Relaxed structures from a DFT study of Cl on O's site in amorphous In-Ga-Zn oxide (In:Ga:Zn = 3:1:1)

They can include metastable forms and reference structures, such as a clean host or a free molecule. Learned potentials proposed many of the starting structures, and made any amorphous part.

A periodic cell (ClGa14In42O97Zn14, charge +1), relaxed in r2SCAN:
168
Lattice="12.9995 0 0 0 12.9995 0 0 0 12.9995" pbc="T T T"
O 2.39 2.45 0.114
O 5.054 5.515 0.071
O 5.432 8.339 0.125
O 12.462 2.372 0.167
In 0.802 4.03 0.371
In 1.699 11.316 0.383
In 8.93 4.679 0.604
O 8.998 12.454 0.628
O 9.729 2.689 0.727
In 12.739 8.841 0.81
O 8.69 9.5 0.788
Zn 3.751 1.158 0.851
O 8.128 6.836 0.892
O 3.579 10.371 1.042
In 5.515 3.832 1.14
O 11.384 10.769 1.095
Ga 5.27 11.142 1.149
O 2.419 4.831 1.338
O 0.234 6.837 1.345
Zn 6.995 8.528 1.34
Zn 4.905 6.764 1.589
O 10.933 7.919 1.6
O 1.018 0.002 1.691
O 4.875 12.82 1.666
O 3.08 7.734 1.797
In 11.399 2.462 1.962
O 7.394 4.105 1.972
O 0.879 10.178 1.994
Ga 1.837 6.381 2.099
O 12.486 4.333 2.203
Ga 9.127 0.062 2.325
O 4.386 2.44 2.259
O 9.988 5.319 2.308
Ga 11.65 6.192 2.284
O 6.458 10.283 2.261
O 10.928 0.495 2.497
In 10.055 9.742 2.462
In 12.378 11.898 2.596
O 7.738 1.157 2.859
O 4.662 5.182 2.851
In 8.468 6.613 2.992
O 6.342 7.343 3.03
In 2.748 9.633 2.971
In 3.004 3.886 3.247
In 5.556 0.878 3.291
In 8.423 3.141 3.454
O 9.167 11.523 3.508
O 1.388 2.549 3.625
In 1.819 0.47 3.655
O 1.555 5.596 3.762
O 9.127 8.414 3.803
O 10.631 3.025 3.907
O 11.78 6.732 4.046
O 11.645 10.267 3.992
In 7.241 11.024 4.079
O 2.39 11.444 4.064
In 12.945 3.906 4.287
O 7.859 5.22 4.501
In 5.779 5.669 4.487
Zn 5.906 8.539 4.492
O 1.555 8.699 4.452
O 4.269 9.568 4.495
O 0.06 12.638 4.521
O 3.688 0.843 4.585
Cl 5.873 3.041 4.638
O 5.855 12.364 4.665
In 0.571 6.933 5.054
In 10.683 8.143 5.232
Zn 10.543 11.413 5.184
In 0.631 10.442 5.313
O 8.536 2.295 5.363
O 3.296 4.058 5.402
In 3.978 11.687 5.469
Ga 10.381 2.222 5.597
O 6.921 9.708 5.58
O 5.171 7.134 5.827
O 10.382 0.289 6.04
O 12.265 2.374 6.023
In 3.312 8.451 6.037
O 0.022 4.974 6.115
In 3.302 2.155 6.208
Zn 8.808 4.962 6.201
O 9.871 9.86 6.312
O 9.7 6.673 6.37
O 12.457 8.266 6.446
In 12.76 0.353 6.54
Ga 7.026 2.28 6.478
O 2.016 6.942 6.574
O 2.389 10.291 6.604
O 1.88 0.673 6.706
Zn 8.163 9.037 6.783
O 12.305 11.287 6.753
O 10.209 3.684 6.992
O 7.35 0.61 7.203
Ga 12.064 3.878 7.23
In 2.76 5.083 7.168
O 5.188 2.14 7.282
O 7.44 3.916 7.31
Ga 9.11 0.157 7.381
O 4.463 11.84 7.518
O 2.32 3.169 8.038
O 4.673 5.335 8.001
O 7.625 7.707 8.044
In 5.675 7.135 8.072
In 0.274 7.301 8.122
In 10.954 10.446 8.115
O 3.987 8.436 8.197
In 5.553 0.362 8.411
Zn 5.622 3.794 8.442
In 9.717 6.979 8.38
O 9.281 11.705 8.482
In 3.12 10.469 8.554
O 12.716 0.657 8.702
O 9.587 1.36 8.744
In 1.924 1.12 8.755
In 8.802 3.276 8.876
O 1.706 5.926 8.912
O 12.396 3.667 9.001
O 9.844 8.941 9.05
O 11.634 6.525 9.144
O 1.236 8.79 9.291
O 9.147 5.255 9.418
O 1.955 12.032 9.399
Zn 2.749 7.529 9.525
Zn 11.457 1.798 9.584
O 6.778 2.866 9.671
O 3.968 0.98 9.785
In 1.378 4.112 9.894
Zn 0.12 12.136 9.925
O 11.892 10.71 9.994
O 6.654 12.501 9.956
O 6.674 9.534 10.083
Ga 8.507 9.399 10.165
In 8.764 12.83 10.243
O 5.96 6.426 10.374
O 4.105 10.637 10.535
O 1.486 2.04 10.616
In 11.338 4.965 10.594
O 10.363 3.041 10.708
O 3.489 4.341 10.653
Ga 5.878 11.043 10.723
Zn 0.06 9.211 10.751
Zn 3.3 12.375 10.788
In 7.925 5.833 10.973
O 10.67 0.306 11.287
In 3.564 2.404 11.312
O 3.446 7.26 11.261
O 8.329 7.89 11.265
O 8.997 10.874 11.292
Ga 4.457 5.716 11.366
Zn 6.195 8.142 11.392
Ga 6.874 2.552 11.475
O 0.232 4.82 11.532
O 8.201 1.331 11.608
O 11.543 8.952 12.03
In 11.132 11.293 12.033
O 0.171 12.13 12.006
Ga 9.931 1.84 12.114
O 7.522 4.178 12.105
O 10.019 5.775 12.075
O 1.381 9.388 12.362
O 5.334 2.366 12.483
O 2.843 12.891 12.532
In 0.89 1.038 12.563
O 6.301 11.146 12.564
In 9.803 7.804 12.805
In 3.327 8.632 12.779
Ga 8.108 11.056 12.995

A periodic cell (ClGa14In42O97Zn14, charge +1), relaxed in HSE06:
168
Lattice="12.9995 0 0 0 12.9995 0 0 0 12.9995" pbc="T T T"
Ga 8.117 11.049 0.011
O 2.42 2.438 0.087
O 5.011 5.498 0.078
O 5.42 8.322 0.138
O 12.519 2.353 0.243
In 0.818 4.002 0.383
In 1.697 11.298 0.385
In 8.944 4.673 0.614
O 8.958 12.468 0.639
O 9.767 2.707 0.692
Zn 3.799 1.159 0.81
In 12.74 8.836 0.81
O 8.699 9.501 0.812
O 8.133 6.832 0.906
In 5.543 3.83 1.117
O 3.575 10.35 1.051
O 11.386 10.786 1.084
Ga 5.261 11.132 1.149
Zn 6.996 8.53 1.348
O 2.398 4.808 1.372
O 0.233 6.83 1.357
Zn 4.909 6.756 1.594
O 10.95 7.933 1.599
O 4.874 12.811 1.665
O 1.03 12.974 1.697
O 3.066 7.717 1.815
In 11.381 2.481 1.985
O 7.404 4.077 1.96
O 0.882 10.16 1.985
Ga 1.826 6.365 2.117
O 4.428 2.443 2.24
Ga 9.13 0.055 2.331
O 12.498 4.319 2.274
O 10.01 5.35 2.281
Ga 11.666 6.199 2.31
O 6.442 10.28 2.266
O 10.928 0.499 2.486
In 10.086 9.739 2.476
In 12.371 11.919 2.583
O 7.718 1.128 2.861
O 4.682 5.18 2.861
In 8.49 6.613 2.989
O 6.358 7.347 3.037
In 2.726 9.623 2.978
In 3.061 3.872 3.242
In 5.554 0.876 3.279
In 8.365 3.098 3.461
O 9.163 11.515 3.504
In 1.838 0.465 3.638
O 1.453 2.54 3.598
O 1.571 5.62 3.792
O 9.174 8.392 3.805
O 10.487 2.981 3.851
O 11.662 10.331 3.959
O 11.796 6.765 4.057
In 7.245 11.033 4.053
O 2.406 11.445 4.053
In 0.093 3.929 4.298
O 7.86 5.222 4.481
In 5.81 5.695 4.469
Zn 5.888 8.548 4.499
O 1.524 8.74 4.486
O 4.241 9.552 4.502
O 0.094 12.653 4.521
O 3.691 0.835 4.586
Cl 5.843 3.055 4.65
O 5.854 12.355 4.632
In 0.569 6.96 5.079
Zn 10.55 11.401 5.192
In 10.663 8.091 5.278
In 0.662 10.52 5.293
O 8.493 2.27 5.374
O 3.236 4.025 5.408
In 4.001 11.684 5.438
O 6.944 9.718 5.544
Ga 10.354 2.222 5.554
O 5.17 7.129 5.815
O 12.252 2.385 5.948
O 10.377 0.304 6.04
In 3.286 8.464 6.05
O 0.025 4.97 6.112
In 3.304 2.14 6.211
Zn 8.797 4.943 6.189
O 9.888 9.844 6.316
O 9.676 6.649 6.411
In 12.75 0.374 6.525
Ga 7.006 2.271 6.486
O 12.415 8.185 6.493
O 2.032 6.933 6.567
O 2.409 10.322 6.602
O 1.859 0.708 6.714
O 12.3 11.296 6.735
Zn 8.151 9.07 6.797
O 10.201 3.66 6.962
O 7.346 0.614 7.229
Ga 12.048 3.862 7.191
In 2.762 5.079 7.171
O 5.181 2.135 7.285
O 7.431 3.905 7.306
Ga 9.113 0.184 7.386
O 4.494 11.876 7.474
O 4.667 5.353 8
In 5.657 7.148 8.04
O 7.592 7.722 8.033
O 2.335 3.173 8.057
In 10.954 10.451 8.114
In 0.227 7.246 8.154
O 3.981 8.458 8.189
In 5.559 0.37 8.423
Zn 5.625 3.808 8.425
In 9.679 6.977 8.408
In 3.193 10.53 8.516
O 9.309 11.733 8.478
O 12.713 0.657 8.682
In 1.913 1.131 8.753
O 9.578 1.383 8.75
In 8.784 3.284 8.87
O 1.691 5.912 8.902
O 12.394 3.667 8.963
O 9.815 8.95 9.031
O 11.583 6.505 9.185
O 1.164 8.726 9.303
O 9.093 5.253 9.42
O 1.966 12.04 9.371
Zn 11.461 1.824 9.547
Zn 2.719 7.551 9.523
O 6.78 2.903 9.68
O 3.97 0.993 9.781
In 1.365 4.105 9.884
Zn 0.13 12.127 9.907
O 11.887 10.711 9.989
O 6.676 12.508 9.95
O 6.696 9.54 10.117
Ga 8.523 9.392 10.202
In 8.78 12.828 10.244
O 5.962 6.418 10.4
O 4.143 10.696 10.472
O 1.485 2.035 10.612
In 11.337 4.957 10.617
O 10.382 3.048 10.704
O 3.467 4.359 10.661
Ga 5.907 11.058 10.73
Zn 0.033 9.186 10.761
Zn 3.286 12.393 10.782
In 7.917 5.829 10.995
O 10.66 0.295 11.298
In 3.564 2.426 11.285
O 3.458 7.287 11.255
O 8.343 7.879 11.282
O 9.008 10.876 11.307
Ga 4.446 5.728 11.366
Zn 6.181 8.139 11.395
Ga 6.881 2.564 11.472
O 0.227 4.773 11.54
O 8.207 1.346 11.582
O 11.534 8.951 12.046
In 11.15 11.295 12.03
O 0.183 12.134 12
Ga 9.93 1.842 12.094
O 7.514 4.184 12.132
O 10.009 5.771 12.079
O 1.384 9.374 12.376
O 5.331 2.37 12.461
O 2.838 12.862 12.538
In 0.916 1.025 12.575
O 6.308 11.135 12.573
In 9.801 7.793 12.83
In 3.309 8.599 12.816

A periodic cell (Ga14In42O98Zn14), relaxed in r2SCAN:
168
Lattice="12.9995 0 0 0 12.9995 0 0 0 12.9995" pbc="T T T"
O 5.016 5.568 0.134
O 12.492 2.343 0.159
O 2.412 2.442 0.151
In 0.811 4.042 0.356
In 1.691 11.329 0.424
In 9.034 4.611 0.629
O 8.998 12.422 0.633
O 9.754 2.617 0.702
O 8.116 6.719 0.717
O 8.668 9.462 0.705
In 12.736 8.867 0.825
Zn 3.784 1.191 0.907
In 5.57 3.85 1.097
O 3.577 10.41 1.077
O 11.368 10.76 1.109
Ga 5.244 11.264 1.12
Zn 6.936 8.553 1.203
O 2.431 4.85 1.349
O 0.248 6.902 1.404
O 10.929 7.901 1.566
O 0.979 0.023 1.747
Zn 4.877 6.698 1.75
O 3.105 7.734 1.824
O 4.849 12.886 1.799
In 11.418 2.394 1.922
O 7.418 4.148 1.952
O 0.876 10.193 2.033
O 12.479 4.392 2.068
Ga 1.836 6.398 2.111
O 6.517 10.393 2.093
Ga 9.062 -0.001 2.343
O 4.464 2.495 2.289
Ga 11.603 6.201 2.261
O 9.94 5.315 2.399
In 9.984 9.695 2.405
O 10.849 0.458 2.607
In 12.343 11.879 2.642
O 6.35 7.489 2.788
O 7.729 1.117 2.945
In 8.258 6.514 2.917
O 4.761 5.141 2.986
In 2.759 9.628 2.995
In 3.069 3.889 3.205
In 5.551 0.977 3.477
O 9.043 11.415 3.464
In 8.001 3.135 3.588
In 1.805 0.472 3.701
O 9.124 8.296 3.702
O 1.505 2.598 3.808
O 1.598 5.591 3.785
O 11.192 2.917 3.92
O 11.612 10.238 3.99
In 7.101 10.83 4.041
O 11.801 6.632 4.063
O 2.382 11.434 4.103
In 12.988 4.023 4.172
O 7.649 5.207 4.535
Zn 5.86 8.213 4.488
O 1.533 8.699 4.471
O 4.301 9.469 4.48
O 3.68 0.845 4.625
O 0.043 12.66 4.572
O 6.155 2.777 4.679
O 5.83 12.272 4.67
In 5.531 5.023 4.93
In 0.573 6.925 5.082
In 10.682 8.123 5.15
Zn 10.34 11.304 5.081
Ga 10.512 1.905 5.275
In 0.635 10.444 5.337
O 8.816 2.58 5.411
O 3.596 4.119 5.427
O 6.919 9.444 5.499
In 3.984 11.646 5.486
O 5.121 6.943 5.832
O 10.261 0.116 5.868
In 3.339 8.406 6.048
O 0.075 4.85 6.121
Zn 8.782 5.004 6.112
In 3.291 2.171 6.201
Ga 6.956 2.337 6.308
O 9.415 6.917 6.324
O 9.857 9.814 6.263
O 11.909 2.219 6.45
O 12.414 8.179 6.452
In 12.762 0.291 6.639
O 2.012 6.924 6.585
Zn 8.21 8.692 6.622
O 2.439 10.262 6.606
O 1.861 0.691 6.719
O 12.42 11.231 6.869
O 7.342 0.682 7.041
O 5.152 2.156 7.245
O 7.327 3.944 7.222
In 2.729 5.081 7.196
Ga 9.086 0.214 7.31
Ga 11.938 3.927 7.261
O 10.147 4.341 7.355
O 4.473 11.859 7.523
O 2.336 3.161 8.001
O 4.633 5.291 8.039
In 5.654 7.076 8.076
O 7.573 7.658 8.15
In 10.918 10.402 8.069
In 0.215 7.284 8.166
O 3.978 8.405 8.217
In 5.582 0.407 8.35
Zn 5.606 3.755 8.443
In 9.646 6.827 8.392
O 9.32 11.769 8.416
O 9.575 1.447 8.639
In 3.158 10.474 8.555
O 12.749 0.629 8.783
In 1.943 1.105 8.773
In 8.769 3.387 8.809
O 1.677 5.923 8.923
O 12.42 3.674 9.021
O 9.844 8.873 8.984
O 11.58 6.499 9.171
O 1.198 8.773 9.298
O 1.966 12.014 9.418
Zn 11.453 1.844 9.491
Zn 2.719 7.532 9.542
O 8.985 5.29 9.638
O 6.78 2.846 9.653
O 3.983 0.978 9.782
In 1.369 4.107 9.907
Zn 0.119 12.086 9.942
O 6.69 12.546 9.868
O 6.697 9.61 10.007
O 11.855 10.692 9.986
Ga 8.52 9.379 10.093
In 8.799 12.831 10.186
O 5.875 6.429 10.43
O 4.142 10.659 10.506
O 1.523 2.045 10.63
In 11.324 4.934 10.613
O 10.374 3.014 10.695
O 3.456 4.345 10.709
Ga 5.911 11.11 10.677
Zn 0.048 9.218 10.761
Zn 3.309 12.373 10.805
In 7.798 5.882 11.208
O 8.333 7.914 11.233
Zn 6.14 8.226 11.24
O 10.668 0.269 11.264
In 3.582 2.397 11.325
O 3.304 7.234 11.314
O 8.975 10.873 11.256
Ga 4.383 5.751 11.431
Ga 6.894 2.525 11.453
O 0.242 4.825 11.537
O 8.208 1.294 11.585
O 11.548 8.962 12.036
In 11.104 11.273 12.028
O 0.17 12.12 12.032
Ga 9.941 1.806 12.07
O 7.495 4.116 12.2
O 10.152 5.735 12.174
O 1.385 9.413 12.387
O 5.348 2.348 12.479
O 6.274 11.299 12.515
In 0.921 1.026 12.552
O 2.863 12.887 12.558
In 9.814 7.778 12.76
In 3.339 8.654 12.803
O 5.423 8.462 12.958
Ga 8.067 11.055 12.974
